Relaxed crystal structures

CaPt4In6 (I-42m), relaxed in r2SCAN:
{"group": "I-42m", "cell": {"a": 7.002, "c": 9.967}, "sites": [["Ca", "2a", 0, 0, 0], ["Pt", "8i", 0.1795, 0.1795, 0.4251], ["In", "4c", 0, 0.5, 0], ["In", "8i", 0.1704, 0.1704, 0.7068]]}

CaPt4In6 (P-6m2), relaxed in r2SCAN:
{"group": "P-6m2", "cell": {"a": 7.833, "c": 4.309}, "sites": [["Ca", "1a", 0, 0, 0], ["Pt", "1c", "1/3", "2/3", 0], ["Pt", "3k", 0.7936, 0.2064, 0.5], ["In", "3j", 0.5334, 0.4666, 0], ["In", "3k", 0.1924, 0.8076, 0.5]]}

BaPt2In3 (C2/m), relaxed in r2SCAN:
{"group": "C2/m", "cell": {"a": 17.918, "b": 4.546, "c": 11.235, "beta": 108.95}, "sites": [["Ba", "2a", 0, 0, 0], ["Ba", "4i", 0.1593, 0, 0.7083], ["Pt", "4i", 0.1982, 0, 0.1279], ["Pt", "4i", 0.3636, 0, 0.5576], ["Pt", "4i", 0.4768, 0, 0.2234], ["In", "2d", 0, 0.5, 0.5], ["In", "4i", 0.043, 0, 0.3517], ["In", "4i", 0.2179, 0, 0.3924], ["In", "4i", 0.3289, 0, 0.0389], ["In", "4i", 0.3699, 0, 0.7997]]}

BaPt2In3 (P6/mmm), relaxed in r2SCAN:
{"group": "P6/mmm", "cell": {"a": 6.34, "c": 4.158}, "sites": [["Ba", "1a", 0, 0, 0], ["Pt", "2c", "1/3", "2/3", 0], ["In", "3g", 0.5, 0, 0.5]]}

BaPt2In5 (Immm), relaxed in r2SCAN:
{"group": "Immm", "cell": {"a": 4.476, "b": 7.955, "c": 10.996}, "sites": [["Ba", "2a", 0, 0, 0], ["Pt", "4j", 0.5, 0, 0.2625], ["In", "2d", 0.5, 0, 0.5], ["In", "8l", 0, 0.1943, 0.3446]]}

CaPt2In3 (C2/m), relaxed in r2SCAN:
{"group": "C2/m", "cell": {"a": 17.728, "b": 4.356, "c": 11.016, "beta": 108.55}, "sites": [["Ca", "2a", 0, 0, 0], ["Ca", "4i", 0.1602, 0, 0.707], ["Pt", "4i", 0.1999, 0, 0.1333], ["Pt", "4i", 0.3636, 0, 0.5516], ["Pt", "4i", 0.4707, 0, 0.2108], ["In", "2d", 0, 0.5, 0.5], ["In", "4i", 0.0376, 0, 0.3419], ["In", "4i", 0.2181, 0, 0.3903], ["In", "4i", 0.3256, 0, 0.04], ["In", "4i", 0.3772, 0, 0.8069]]}

KPt2In3 (C2/m), relaxed in r2SCAN:
{"group": "C2/m", "cell": {"a": 17.708, "b": 4.525, "c": 11.096, "beta": 107.61}, "sites": [["K", "2a", 0, 0, 0], ["K", "4i", 0.1581, 0, 0.7046], ["Pt", "4i", 0.1968, 0, 0.1263], ["Pt", "4i", 0.3643, 0, 0.5645], ["Pt", "4i", 0.476, 0, 0.2278], ["In", "2d", 0, 0.5, 0.5], ["In", "4i", 0.0432, 0, 0.3401], ["In", "4i", 0.2228, 0, 0.3912], ["In", "4i", 0.3305, 0, 0.0494], ["In", "4i", 0.3718, 0, 0.8099]]}

BaPt2In3 (Cmcm), relaxed in r2SCAN:
{"group": "Cmcm", "cell": {"a": 11.216, "b": 8.85, "c": 5.783}, "sites": [["Ba", "4c", 0, 0.1483, 0.25], ["Pt", "8e", 0.2908, 0, 0], ["In", "4c", 0, 0.5515, 0.25], ["In", "8g", 0.188, 0.778, 0.25]]}
